Relaxed structures: amorphous Al69Zn31 oxide

A learned potential made each cell by melting and quenching, and DFT then relaxed it at 0 K.

A cell of the glass, with its volume free (Al30O58Zn13), relaxed in r2SCAN+rVV10:
101
Lattice="10.4517 0 0 0 10.4517 0 0 0 10.4517" pbc="T T T"
O 9.856 5.762 0.029
Al 0.976 4.824 0.307
O 8.039 8.906 0.251
O 4.584 2.96 0.389
Al 8.795 7.295 0.549
O 10.384 8.214 0.521
Zn 6.2 8.973 0.45
Al 5.615 1.498 0.576
Al 0.615 2.089 0.569
O 4.723 0.01 0.727
O 7.744 4.003 0.91
O 2.607 9.047 0.991
O 9.448 1.536 1.057
Zn 9.197 10.101 1.199
O 2.248 1.885 1.303
O 2.555 4.852 1.475
Al 3.329 3.256 1.591
O 0.248 3.737 1.597
Al 1.133 8.571 1.712
O 6.807 1.508 1.811
Al 8.203 2.531 1.754
Al 4.093 9.178 2.003
O 8.411 6.936 2.282
O 3.966 7.399 2.312
Zn 7.373 5.232 2.357
O 5.875 8.97 2.456
Al 2.814 6.185 2.647
O 0.506 9.944 2.606
O 1.253 7.095 2.729
Zn 1.85 0.939 2.968
O 4.024 2.98 3.14
Zn 6.689 0.1 3.158
O 8.513 9.79 3.234
Al 10.345 3.626 3.312
O 8.633 3.118 3.356
O 3.492 10.28 3.362
O 5.994 5.621 3.474
Al 8.187 8.081 3.606
Zn 5.304 7.429 3.787
O 0.867 2.331 3.938
Zn 4.638 4.517 4.061
Al 10.133 9.976 4.209
O 2.953 5.667 4.346
Al 0.508 6.747 4.283
Zn 4.263 1.594 4.38
O 10.321 5.093 4.395
O 6.186 1.236 4.588
O 9.771 8.096 4.566
O 6.964 7.86 4.822
Zn 7.808 2.364 5.018
Al 3.036 9.619 4.972
O 3.805 8.065 5.11
O 1.37 10.269 5.071
O 9.6 0.864 5.316
Al 0.859 1.752 5.648
O 2.657 2.388 5.847
O 7.959 4.227 5.839
O 1.253 7.304 5.783
O 5.071 4.129 5.933
Al 2.922 6.733 5.924
O 3.922 0.291 6.032
Al 9.627 4.73 6.079
Zn 5.884 0.376 6.314
O 0.058 3.251 6.562
Al 3.507 3.702 6.6
Al 6.99 7.97 6.557
Al 6.54 4.732 6.69
Al 10.14 7.816 6.668
Zn 8.615 0.137 6.834
O 7.298 1.572 6.888
O 8.56 8.695 6.884
O 2.773 5.212 7.011
O 9.666 6.174 7.022
O 5.844 9.137 7.192
O 6.457 6.432 7.308
Al 3.086 1.185 7.37
O 1.253 1.206 7.52
O 3.406 7.483 7.675
O 3.892 2.689 8.044
O 0.427 8.813 8.026
Al 4.419 8.842 8.21
Al 10.448 2.699 8.253
O 6.559 3.912 8.26
O 9.372 1.131 8.422
Al 7.624 2.357 8.425
O 3.501 10.322 8.54
Al 0.358 0.036 8.572
Al 3.163 5.971 8.567
O 8.933 3.541 8.819
Al 5.992 6.439 9.077
Al 5.105 3.385 9.173
O 4.647 5.238 9.198
Zn 0.734 7.487 9.364
O 6.335 1.812 9.484
O 5.246 7.971 9.54
O 0.942 3.284 9.669
O 1.841 6.008 9.669
Al 8.468 4.788 9.962
O 7.486 6.286 9.984
O 0.909 0.495 10.129
Zn 2.84 0.201 10.369

A cell of the glass, with its volume free (Al30O59Zn14), relaxed in r2SCAN+rVV10:
103
Lattice="10.4542 0 0 0 10.4542 0 0 0 10.4542" pbc="T T T"
O 8.308 3.711 0.173
O 6.409 8.733 0.167
Al 3.512 10.321 0.189
Al 4.869 4.572 0.417
Al 4.874 7.832 0.366
O 0.09 1.148 0.48
O 5.673 2.869 0.67
Al 8.142 8.466 0.693
O 1.352 6.288 0.803
O 5.429 6.193 0.916
Zn 1.982 8.231 1.04
Zn 2.221 4.613 1.176
O 2.786 1.077 1.38
Al 7.351 3.007 1.436
Al 9.2 0.465 1.508
O 8.482 6.948 1.497
O 4.114 9.141 1.538
Al 1.175 1.633 1.82
Zn 10.294 6.705 2.045
Zn 4.262 2.198 2.089
O 4.027 4.195 2.112
Zn 7.047 5.926 2.072
O 8.037 1.605 2.22
O 1.209 3.333 2.221
O 8.735 9.317 2.219
O 6.937 4.117 2.732
O 1.377 7.998 2.845
O 0.073 0.753 2.87
Al 4.725 9.528 3.107
O 4.923 0.814 3.329
O 9.974 5.342 3.329
O 6.156 8.527 3.272
O 4.178 6.676 3.584
Zn 0.479 9.532 3.574
Al 0.844 4.292 3.662
Al 7.961 8.537 3.68
Al 3.974 4.82 3.835
O 2.235 5.329 4.014
Al 2.57 7.306 4.044
O 7.457 6.703 4.104
Zn 8.139 1.329 4.248
O 3.472 9.015 4.317
Al 6.793 4.033 4.499
Al 5.709 7.033 4.462
O 9.529 7.806 4.529
O 3.804 3.057 4.587
Al 9.067 6.014 4.688
O 7.916 9.953 4.785
Al 4.924 1.697 4.858
O 5.484 5.14 4.896
O 6.542 2.36 4.979
O 0.542 3.336 5.07
O 8.309 4.422 5.204
O 0.544 9.855 5.471
O 1.673 7.348 5.609
Zn 2.304 2.956 5.792
O 5.608 8.197 5.843
Al 0.15 8.21 5.886
Al 4.177 9.229 5.911
O 9.28 1.759 6.007
O 4.47 0.564 6.142
Al 9.651 3.789 6.171
O 10.165 5.665 6.206
Zn 7.038 9.499 6.306
Al 0.216 0.737 6.49
Al 2.013 6.035 6.801
O 1.813 1.381 6.87
O 3.758 6.509 6.933
O 2.207 4.331 7.191
O 9.779 8.298 7.405
O 3.368 9.264 7.449
Zn 8.249 1.828 7.625
Zn 5.244 5.572 7.641
Al 3.252 0.649 7.673
Zn 9.141 6.41 7.721
O 9.011 3.602 7.843
O 7.172 6.204 7.848
O 6.795 9.388 8.117
O 10.148 0.36 8.236
O 3.916 2.275 8.313
Al 3.422 7.718 8.338
O 1.796 6.896 8.366
Al 2.669 3.529 8.672
O 6.9 1.533 8.811
Al 6.784 7.715 8.764
Zn 7.606 4.559 8.999
O 5.073 7.283 9.015
Al 9.581 9.181 8.969
O 5.662 4.188 9.059
O 2.411 0.356 9.298
Al 5.404 2.314 9.339
O 1.168 2.861 9.312
O 9.948 5.663 9.307
Al 0.862 1.136 9.366
O 8.416 7.869 9.459
Al 6.693 10.36 9.624
Zn 10.003 3.799 9.687
Al 0.679 6.827 9.7
O 5.041 0.539 10.021
O 3.303 4.439 10.031
O 3.255 8.435 10.035
O 0.33 8.533 10.174
O 8.428 10.208 10.342

A cell of the glass, with its volume free (Al30O58Zn13), relaxed in r2SCAN+rVV10:
101
Lattice="10.3314 0 0 0 10.3314 0 0 0 10.3314" pbc="T T T"
O 6.374 8.895 0.022
O 5.166 5.597 0.14
Al 8.515 0.857 0.246
O 2.192 6.41 0.227
O 6.734 2.907 0.287
O 9.871 10.19 0.57
Al 1.347 4.829 0.667
Al 2.907 10.195 0.771
O 4.518 0.904 0.944
Zn 3.597 2.756 1.038
O 4.028 8.742 1.054
O 1.631 8.816 1.222
Al 8.43 4.78 1.31
Al 5.651 9.857 1.328
O 7.196 0.645 1.421
O 9.142 7.753 1.511
O 10.148 5.277 1.581
Al 2.784 7.429 1.644
O 2.462 4.08 1.787
Al 5.317 5.301 1.844
O 1.982 0.832 1.952
Al 6.792 2.365 1.996
Al 0.496 10.007 2.047
O 7.045 5.657 2.18
O 5.157 3.543 2.352
O 8.2 3.394 2.455
O 4.206 6.513 2.527
Al 10.1 6.818 2.625
Zn 8.005 8.618 2.731
O 1.57 6.744 2.96
O 5.96 9.144 2.994
O 10.076 0.945 3.1
Al 1.624 1.606 3.479
Zn 2.039 4.692 3.523
O 0.263 8.88 3.545
O 6.259 1.662 3.611
Al 4.837 2.666 3.902
Zn 9.332 2.678 3.894
O 0.961 3.145 3.947
Zn 7.741 5.196 3.939
Zn 4.771 7.771 3.952
O 3.431 1.664 4.124
O 9.086 6.593 4.073
O 3.122 8.801 4.24
Al 6.487 0.05 4.266
Al 1.594 7.988 4.287
O 8.107 9.736 4.306
Al 9.856 10.284 4.689
O 1.441 0.498 4.885
Al 3.186 0.034 5.14
O 5.261 3.78 5.169
O 2.84 5.213 5.169
O 8.068 3.926 5.268
O 5.054 10.218 5.403
O 9.541 1.544 5.604
O 5.136 6.787 5.702
O 1.117 7.212 5.759
Al 4.421 5.14 5.853
Zn 9.415 7.41 5.879
Zn 1.032 2.362 6.033
O 0.469 4.283 6.195
Al 1.537 5.619 6.283
O 9.872 9.261 6.255
Zn 6.653 3.027 6.355
O 7.155 1.115 6.47
Al 9.151 4.296 6.599
O 2.61 10.034 6.907
Al 5.814 0.138 6.97
O 8.839 5.943 7.112
Al 8.861 1.22 7.258
O 2.472 2.52 7.376
Al 5.316 7.387 7.367
Al 0.873 9.574 7.409
O 4.21 4.829 7.547
O 6.318 8.87 7.512
O 8.873 2.991 7.76
O 0.153 0.771 7.976
O 1.934 5.63 7.976
O 4.79 0.89 8.127
Al 3.038 0.986 8.055
O 6.493 3.541 8.249
O 6.326 6.277 8.307
Al 2.705 3.969 8.419
O 3.949 7.613 8.469
Al 8.064 6.283 8.638
O 1.095 8.324 8.648
O 7.939 0.433 8.891
Al 5.329 4.719 8.922
Al 2.309 7.086 8.87
Al 7.367 9.096 8.948
O 8.592 7.889 9.004
Al 7.982 3.307 9.305
Zn 5.436 1.959 9.55
O 2.366 0.693 9.629
Zn 0.653 1.883 9.551
O 4.043 3.423 9.56
O 1.365 3.731 9.641
O 8.299 5.014 9.864
Zn 5.061 7.487 10.15
Zn 10.143 8.393 10.176
O 9.216 2.429 10.301

A cell of the glass, with its volume free (Al30O59Zn14), relaxed in r2SCAN+rVV10:
103
Lattice="10.5839 0 0 0 10.5839 0 0 0 10.5839" pbc="T T T"
O 1.042 2.767 0.073
O 9.369 9.262 0.089
Zn 9.701 1.841 0.277
O 5.44 4.072 0.399
O 6.832 8.609 0.415
Al 1.989 1.23 0.52
Al 2.058 4.123 0.527
Al 9.811 5.089 0.53
O 3.747 6.528 0.494
Al 7.377 6.931 0.485
Al 5.023 2.299 0.56
O 0.424 0.397 0.838
O 4.625 9.609 0.862
O 8.889 3.736 0.995
O 9.038 6.596 1.016
Al 9.969 8.093 1.245
O 0.824 5.178 1.372
Zn 1.985 6.912 1.367
Al 4.694 5.315 1.603
O 6.043 6.559 1.62
Al 5.529 8.296 1.652
O 3.29 4.139 1.751
O 8.554 1.274 1.863
O 5.048 1.729 2.248
O 2.349 1.415 2.278
Al 8.726 2.922 2.508
Zn 4.215 10.514 2.53
O 0.71 8.032 2.559
O 8.938 8.656 2.656
Al 9.012 10.45 2.782
O 2.989 6.687 3.144
Zn 3.525 2.764 3.218
O 5.411 8.924 3.261
O 10.224 3.07 3.405
Zn 0.77 4.638 3.369
O 5.001 4.989 3.462
Al 1.469 0.698 3.629
Zn 6.467 1.344 3.561
O 7.413 3.258 3.586
Zn 2.33 8.32 3.78
O 10.468 10.579 3.776
Al 10.021 7.837 3.869
O 2.877 10.184 3.993
O 7.818 0.137 4.114
Al 6.038 3.911 4.347
Al 3.514 5.524 4.303
O 10.497 6.176 4.339
O 2.483 4.104 4.505
O 5.115 2.384 4.715
Zn 5.934 8.578 5.009
O 1.663 1.616 5.104
Zn 10.173 2.234 5.101
O 9.313 8.416 5.378
Al 8.699 10.14 5.525
O 2.162 8.547 5.732
Al 3.136 10.049 5.823
O 5.826 4.356 6.048
Al 10.385 5.564 6.002
O 3.705 6.229 5.962
O 4.844 9.774 6.049
Al 1.959 3.059 6.064
O 0.343 3.907 6.084
O 6.434 7.092 6.249
O 9.492 0.922 6.325
Al 5.171 2.695 6.494
O 7.395 9.399 6.481
O 8.779 5.85 6.602
Al 8.157 7.587 6.637
Al 5.297 5.878 6.757
Al 2.407 7.209 6.772
O 3.513 3.001 6.973
O 0.919 6.393 7.111
O 5.977 1.39 7.285
Al 6.026 10.203 7.388
O 2.789 10.569 7.465
O 1.174 2.211 7.753
Al 10.308 1.177 7.873
O 8.918 7.868 8.235
Zn 8.379 4.908 8.256
Zn 3.031 1.722 8.418
O 6.887 3.678 8.421
O 2.957 7.697 8.416
O 4.834 5.631 8.472
O 10.415 10.149 8.582
Zn 0.716 3.748 8.798
Zn 0.012 6.967 8.8
Al 3.267 9.479 8.779
O 4.999 9.606 8.782
Zn 7.3 1.823 8.854
O 7.333 10.259 8.854
O 9.269 2.057 8.98
Al 8.808 9.4 9.037
O 10.038 5.115 9.35
Al 3.417 6.23 9.381
Al 6.05 4.741 9.478
O 2.283 4.904 9.524
O 7.249 5.968 9.666
O 2.278 10.227 10.025
Al 0.565 9.716 10.193
Al 6 10.051 10.213
O 3.468 2.019 10.317
O 6.168 1.243 10.402
O 0.78 7.861 10.499

A cell of the glass, with its volume free (Al30O58Zn13), relaxed in r2SCAN+rVV10:
101
Lattice="10.4852 0 0 0 10.4852 0 0 0 10.4852" pbc="T T T"
Al 4.452 2.173 0.086
Zn 1.114 2.418 0.177
O 4.935 6.323 0.33
O 2.928 3.077 0.556
O 9.9 2.905 1.063
O 10.073 5.814 1.098
O 3.847 8.632 1.117
Al 8.89 7.057 1.33
O 6.709 9.289 1.316
Al 8.959 4.378 1.419
Zn 1.513 5.479 1.446
Zn 5 10.18 1.567
O 4.307 1.399 1.707
O 7.335 3.314 1.737
Zn 6.08 7.222 1.69
O 9.329 8.63 1.978
Zn 8.29 10.248 2.058
O 1.417 1.462 2.283
O 7.678 6.102 2.286
Al 2.96 2.63 2.351
O 1.562 8.579 2.355
O 1.479 3.883 2.647
Zn 5.961 4.374 2.55
Al 0.014 2.585 2.734
Al 3.257 8.05 2.748
O 9.055 1.176 3.038
O 4.192 3.978 2.979
O 2.655 6.373 3.003
O 9.353 4.148 3.216
Al 0.091 8.287 3.213
Zn 1.865 10.372 3.161
O 5.055 7.545 3.26
Zn 7.55 2.44 3.559
O 9.958 6.733 3.716
Zn 0.656 5.227 3.926
O 3.471 9.447 3.912
Al 3.423 5.179 4.028
Al 8.436 5.636 4.044
O 3.075 1.983 4.263
O 7.044 4.36 4.305
O 6.031 1.228 4.534
O 0.358 9.461 4.527
O 0.287 2.495 4.704
Zn 9.661 0.515 4.847
Al 5.671 7.076 4.813
O 7.426 6.948 4.98
O 2.143 4.616 5.121
Al 4.459 1.5 5.226
Al 1.926 2.894 5.228
O 4.684 5.682 5.164
O 8.258 2.086 5.508
O 8.002 9.748 5.48
Zn 5.763 4.165 5.642
O 9.542 5.037 5.579
Al 3.717 9.15 5.609
Al 9.496 3.273 5.72
Al 7.155 0.748 5.827
Al 8.12 8.133 6.137
O 5.114 8.135 6.167
O 2.251 8.406 6.218
O 4.077 0.188 6.353
O 4.696 2.855 6.417
O 9.84 7.749 6.381
Al 0.559 9.128 6.363
O 0.07 0.313 6.712
O 2.088 2.415 6.942
Al 10.162 6.086 6.886
O 10.013 3.046 7.365
O 6.699 0.748 7.497
O 1.312 6.087 7.627
Al 0.624 1.682 7.659
O 7.412 7.695 7.695
Al 3.579 2.852 7.785
Al 2.143 7.654 7.817
Al 5.559 7.67 7.899
O 9.084 5.499 8.121
Zn 4.922 0.146 8.161
O 0.888 8.751 8.272
O 5.983 5.906 8.431
O 3.475 4.463 8.57
O 3.736 7.569 8.56
O 3.967 1.612 8.947
Al 9.424 3.887 8.92
Al 7.505 1.005 9.004
Al 1.866 5.119 9.036
Al 7.717 6.212 8.954
O 5.703 9.045 9.101
O 8.266 2.535 9.163
O 0.726 1.129 9.288
Zn 10.334 9.942 9.254
O 0.622 4.042 9.455
Al 4.873 5.096 9.542
O 8.437 10.108 9.599
Al 7.171 8.983 10.082
O 5.467 3.652 10.239
O 8.084 4.687 10.2
O 6.33 1.347 10.307
O 2.254 6.305 10.303
O 7.916 7.388 10.316
Al 3.633 7.433 10.374
Al 7.115 3.067 10.473

A cell of the glass, with its volume free (Al30O59Zn14), relaxed in r2SCAN+rVV10:
103
Lattice="10.5651 0 0 0 10.5651 0 0 0 10.5651" pbc="T T T"
O 2.268 1.709 0.061
Al 6.155 9.564 0.088
O 10.114 2.901 0.18
O 5.202 8.157 0.324
O 5.088 3.019 0.396
O 8.48 6.707 0.542
Al 9.907 7.738 0.538
O 9.485 9.454 0.508
Zn 4.209 1.399 0.607
Zn 1.51 6.05 0.791
O 7.702 4.288 1.062
Zn 3.507 9.05 1.069
O 4.676 5.841 1.55
Al 9.138 3.364 1.567
Zn 5.793 4.244 1.7
O 6.611 9.985 1.743
O 1.348 10.17 1.712
Zn 9.986 0.268 1.845
O 0.239 7.286 2.026
O 3.941 0.154 2.053
O 8.735 1.773 2.26
Zn 6.889 1.184 2.426
Zn 8.399 6.188 2.406
O 2.188 5.403 2.492
O 9.864 4.637 2.583
O 2.88 7.965 2.603
Al 2.418 0.598 2.845
Al 1.151 8.65 2.752
Al 6.472 8.769 3.037
Al 3.714 6.199 3.057
O 8.036 8.014 3.147
O 6.063 2.777 3.162
Al 0.694 5.413 3.396
O 10.253 9.42 3.51
O 0.827 1.388 3.591
O 3.127 2.253 3.569
O 5.174 7.769 3.666
O 4.628 4.904 4.021
Al 4.565 3.137 4.092
Zn 7.627 3.702 4.136
O 7.647 5.577 4.134
O 2.158 9.79 4.172
Al 3.619 8.571 4.291
Al 8.657 9.19 4.36
Al 1.647 2.667 4.461
O 6.852 9.8 4.47
Al 0.311 0.075 4.642
O 0.547 6.699 4.649
O 1.054 4.232 4.653
O 3.198 6.959 4.935
O 9.106 0.312 4.997
Zn 5.911 6.094 5.072
Zn 9.197 6.378 5.127
O 7.411 2.589 5.634
O 4.288 9.546 5.708
O 4.639 2.698 5.806
O 9.21 8.224 5.753
Al 1.812 6.607 5.916
Al 6.033 9.568 6.033
Al 8.238 1.183 6.197
O 1.54 2.236 6.164
O 0.628 10.336 6.378
O 9.391 4.999 6.451
Al 6.088 3.198 6.625
Zn 0.478 4.064 6.661
O 6.476 4.909 6.684
Zn 2.683 9.854 6.701
O 6.549 8.095 6.776
Al 10.442 8.78 6.869
O 6.865 0.302 7.027
O 1.504 8.038 7.035
Zn 3.282 2.381 7.183
O 1.887 5.379 7.177
O 9.441 1.773 7.308
Al 0.659 1.286 7.5
Al 8.047 5.125 7.508
O 2.494 0.748 7.998
Al 7.706 8.162 8.083
O 9.35 8.948 8.19
O 6.153 2.554 8.277
O 3.858 3.797 8.396
O 0.613 2.893 8.49
O 7.972 6.517 8.564
Al 2.72 5.091 8.69
Al 6.66 0.872 8.758
O 8.393 4.091 8.934
Al 9.347 2.58 9.024
Zn 2.028 7.831 9.018
O 0.247 0.348 9.117
O 3.503 6.523 9.337
Al 5.306 3.674 9.394
O 7.315 9.383 9.352
O 8.266 1.18 9.507
Al 9.176 10.165 9.504
Al 1.924 0.265 9.684
O 5.977 5.302 9.8
O 5.398 0.396 9.89
O 2.738 9.345 9.903
O 0.568 7.138 10.002
Al 7.794 5.408 10.112
Al 1.214 3.026 10.17
O 1.891 4.589 10.158
Al 4.834 6.503 10.5
